Relaxed surfaces of Hf2Se (P63/mmc)

Miller indices refer to the conventional cell with roughly a = 3.4 Å, c = 12.2 Å. A slab's termination, or an adsorbate's site, needn't be the most stable one. Unless it was free, the lattice is the bulk crystal's, which may come from another functional.

A (0001) slab with S added as an adsorbate (Hf16SSe8), relaxed in r2SCAN with the first 14 atoms held:
25
Lattice="3.4437 5.9646 0 -3.4437 5.9646 0 0 0 27.1973" pbc="T T F"
Se 0 0.098 6.384
Se 0 6.062 6.384
Hf -1.722 4.942 8.08
Hf 1.722 4.942 8.08
Hf 0 1.993 8.174
Hf 0 7.957 8.174
Hf 0 3.968 10.442
Hf -1.722 6.919 10.448
Hf 1.722 6.919 10.448
Hf 0 9.933 10.442
Se -1.722 8.921 12.336
Se 1.722 8.921 12.336
Se 0 5.939 12.361
Se 0 11.904 12.361
Hf 0 9.911 14.2
Hf 0 3.915 14.262
Hf -1.746 6.951 14.266
Hf 1.746 6.951 14.267
Hf -1.8 4.903 16.57
Hf 1.8 4.903 16.57
Hf 0 8.014 16.571
Hf 0 1.944 16.732
S 0 11.854 18.176
Se -1.688 8.94 18.38
Se 1.688 8.94 18.379
